Relaxed surfaces of NdRhO3 (P21/m)

Miller indices refer to the conventional cell with roughly a = 9.0 Å, b = 7.7 Å, c = 5.2 Å, beta = 95.3°. A slab's termination, or an adsorbate's site, needn't be the most stable one. Unless it was free, the lattice is the bulk crystal's, which may come from another functional.

A (10-1) slab (30 Nd, 90 O and 30 Rh atoms), relaxed in r2SCAN+rVV10 with the first 58 atoms held:
150
Lattice="7.6902 0 0 0 9.937 0 0 0 38.8845" pbc="T T F"
O 5.768 9.337 15.343
O 5.768 2.645 15.36
Nd 5.768 7.013 15.519
O 4.179 5.145 15.726
O 7.356 5.145 15.726
O 0.409 1.074 15.813
O 3.436 1.074 15.813
Rh 0.033 3.123 15.78
Rh 3.812 3.123 15.78
O 1.923 3.659 16.304
O 0.379 7.952 16.331
O 3.466 7.952 16.331
Nd 1.923 6.125 16.378
Nd 5.768 0.989 17.009
Nd 1.923 9.774 17.17
O 4.224 2.811 17.848
O 7.311 2.811 17.848
Nd 5.768 4.638 17.802
O 5.768 7.104 17.875
Rh 3.878 7.64 18.399
Rh 7.657 7.64 18.399
O 4.254 9.689 18.366
O 7.281 9.689 18.366
O 0.334 5.618 18.454
O 3.511 5.618 18.454
Nd 1.923 3.75 18.66
O 1.923 1.426 18.837
O 1.923 8.118 18.82
Rh 0 1.489 19.442
Rh 3.845 1.489 19.442
O 5.768 1.553 20.048
O 5.768 4.797 20.065
Nd 5.768 9.166 20.224
O 4.179 7.297 20.431
O 7.356 7.297 20.431
O 0.409 3.226 20.518
O 3.436 3.226 20.518
Rh 0.033 5.276 20.485
Rh 3.812 5.276 20.485
O 0.379 0.168 21.036
O 3.466 0.168 21.036
O 1.923 5.811 21.009
Nd 1.923 8.278 21.083
Nd 5.768 3.142 21.714
Nd 1.923 1.989 21.875
Nd 5.768 6.79 22.507
O 4.224 4.963 22.553
O 7.311 4.963 22.553
O 5.768 9.257 22.58
O 4.254 1.905 23.071
O 7.281 1.905 23.071
Rh 3.878 9.792 23.104
Rh 7.657 9.792 23.104
O 0.334 7.771 23.159
O 3.511 7.771 23.159
Nd 1.923 5.902 23.365
O 1.923 0.334 23.525
O 1.923 3.578 23.542
Nd 1.923 5.6 8.078
O 3.987 8.492 8.426
O 7.549 8.492 8.426
O 5.768 2.753 8.528
Nd 5.768 0.099 8.565
O 4.114 5.389 8.88
O 7.422 5.389 8.88
O 0.218 1.307 9.108
O 3.627 1.307 9.108
Rh 3.962 3.288 9.085
Rh 7.574 3.288 9.085
Nd 1.923 9.558 9.187
O 1.923 3.809 9.381
O 1.923 7.186 9.524
Rh 3.875 7.226 9.992
Rh 7.66 7.226 9.992
O 5.768 7.338 10.599
O 5.768 0.516 10.739
Nd 5.768 5.018 10.699
Rh 0.021 0.995 11.13
Rh 3.824 0.995 11.13
O 4.164 3.026 11.06
O 7.371 3.026 11.06
O 0.418 8.919 11.099
O 3.427 8.919 11.099
O 1.923 1.547 11.596
O 0.357 5.82 11.626
O 3.488 5.82 11.626
Nd 1.923 4.016 11.706
Nd 1.923 7.623 12.42
Nd 5.768 8.795 12.381
Nd 5.768 2.541 13.093
O 5.768 4.979 13.103
O 4.222 0.678 13.185
O 7.313 0.678 13.185
O 0.337 3.472 13.741
O 3.509 3.472 13.741
Rh 3.879 5.492 13.681
Rh 7.656 5.492 13.681
O 4.245 7.54 13.663
O 7.291 7.54 13.663
Nd 1.923 1.601 13.962
O 1.923 5.973 14.102
O 1.923 9.208 14.119
Rh 0.009 9.277 14.745
Rh 3.836 9.277 14.745
Rh 3.854 3.638 24.139
Rh 7.681 3.638 24.139
O 5.768 3.707 24.766
O 5.768 6.942 24.782
Nd 5.768 1.378 24.923
O 4.182 9.443 25.143
O 7.354 9.443 25.143
O 0.4 5.376 25.221
O 3.446 5.376 25.221
Rh 0.034 7.424 25.204
Rh 3.811 7.424 25.204
O 0.377 2.3 25.7
O 3.468 2.3 25.7
Nd 1.923 0.437 25.791
O 1.923 7.936 25.781
Nd 1.923 4.121 26.503
Nd 5.768 5.293 26.465
Nd 5.768 8.899 27.179
O 5.768 1.432 27.289
O 4.202 7.095 27.259
O 7.333 7.095 27.259
Rh 3.866 1.983 27.755
Rh 7.669 1.983 27.755
O 4.263 3.997 27.786
O 7.272 3.997 27.786
O 0.319 9.89 27.825
O 3.526 9.89 27.825
O 1.923 2.462 28.146
Nd 1.923 7.898 28.186
O 1.923 5.577 28.285
Rh 0.03 5.689 28.893
Rh 3.815 5.689 28.893
O 5.768 5.729 29.361
O 5.768 9.106 29.503
Nd 5.768 3.357 29.698
O 4.063 1.671 29.777
O 7.472 1.671 29.777
Rh 0.117 9.627 29.799
Rh 3.728 9.627 29.799
O 0.269 7.526 30.005
O 3.576 7.526 30.005
Nd 1.923 2.88 30.319
O 1.923 0.225 30.357
O 0.142 4.423 30.459
O 3.704 4.423 30.459
Nd 5.768 7.315 30.807
